Relaxed structures from a DFT study of gaseous Ru(acac)2; name: bis(acetylacetonato)ruthenium

They can include metastable forms and fragments. An ion may have rearranged or come apart. Learned potentials proposed many of the starting structures.

The neutral form of Ru(acac)2 (10 C, 14 H, 4 O and 1 Ru atoms, triplet), relaxed in ωB97X-D3(BJ):
29
pbc="F F F"
Ru 0 0 0
C -0.966 3.177 2.733
C -1.151 1.941 1.885
O -0.119 1.594 1.222
C -2.393 1.282 1.882
C -2.706 0.126 1.145
C -4.091 -0.467 1.242
O -1.913 -0.504 0.37
H -0.67 4.016 2.083
H -0.14 3.006 3.44
H -1.874 3.447 3.288
H -3.182 1.704 2.504
H -4.54 -0.495 0.238
H -4.011 -1.508 1.592
H -4.744 0.098 1.92
C 4.091 0.466 -1.241
C 2.706 -0.126 -1.144
O 1.914 0.502 -0.368
C 2.393 -1.282 -1.882
C 1.15 -1.94 -1.887
C 0.965 -3.176 -2.734
O 0.118 -1.593 -1.224
H 4.54 0.493 -0.236
H 4.745 -0.099 -1.918
H 4.013 1.507 -1.59
H 3.182 -1.704 -2.504
H 0.142 -3.003 -3.444
H 1.874 -3.448 -3.287
H 0.665 -4.013 -2.086

The cation of Ru(acac)2 (10 C, 14 H, 4 O and 1 Ru atoms, charge +1, quartet), relaxed in ωB97X-D3(BJ):
29
pbc="F F F"
Ru 0 0 0
C -3.96 -0.635 1.44
C -2.663 0.09 1.273
O -1.797 -0.512 0.522
C -2.423 1.323 1.888
C -1.225 2.033 1.758
C -1.01 3.348 2.434
O -0.222 1.614 1.055
H -3.76 -1.63 1.867
H -4.41 -0.793 0.448
H -4.66 -0.088 2.083
H -3.212 1.754 2.503
H -0.13 3.272 3.092
H -0.78 4.108 1.671
H -1.884 3.661 3.018
C 3.96 0.635 -1.44
C 2.663 -0.091 -1.273
O 1.797 0.512 -0.522
C 2.423 -1.323 -1.888
C 1.225 -2.032 -1.759
C 1.01 -3.348 -2.435
O 0.221 -1.613 -1.055
H 4.41 0.794 -0.447
H 4.661 0.088 -2.081
H 3.76 1.629 -1.868
H 3.212 -1.754 -2.503
H 0.132 -3.271 -3.094
H 1.885 -3.662 -3.016
H 0.777 -4.107 -1.672

The anion of Ru(acac)2 (10 C, 14 H, 4 O and 1 Ru atoms, charge -1, doublet), relaxed in ωB97X-D3(BJ):
29
pbc="F F F"
Ru -0.002 0.003 -0.004
C -0.971 3.187 2.739
C -1.133 1.945 1.877
O -0.099 1.614 1.224
C -2.379 1.279 1.87
C -2.701 0.119 1.131
C -4.104 -0.456 1.245
O -1.929 -0.519 0.355
H -0.679 4.037 2.101
H -0.154 3.024 3.461
H -1.889 3.446 3.286
H -3.169 1.702 2.495
H -4.571 -0.477 0.247
H -4.042 -1.497 1.6
H -4.744 0.121 1.93
C 4.105 0.454 -1.243
C 2.701 -0.119 -1.131
O 1.927 0.522 -0.36
C 2.38 -1.281 -1.868
C 1.132 -1.943 -1.88
C 0.971 -3.187 -2.739
O 0.095 -1.608 -1.233
H 4.569 0.478 -0.243
H 4.746 -0.126 -1.923
H 4.046 1.494 -1.601
H 3.172 -1.707 -2.489
H 0.158 -3.023 -3.466
H 1.891 -3.45 -3.281
H 0.673 -4.034 -2.101
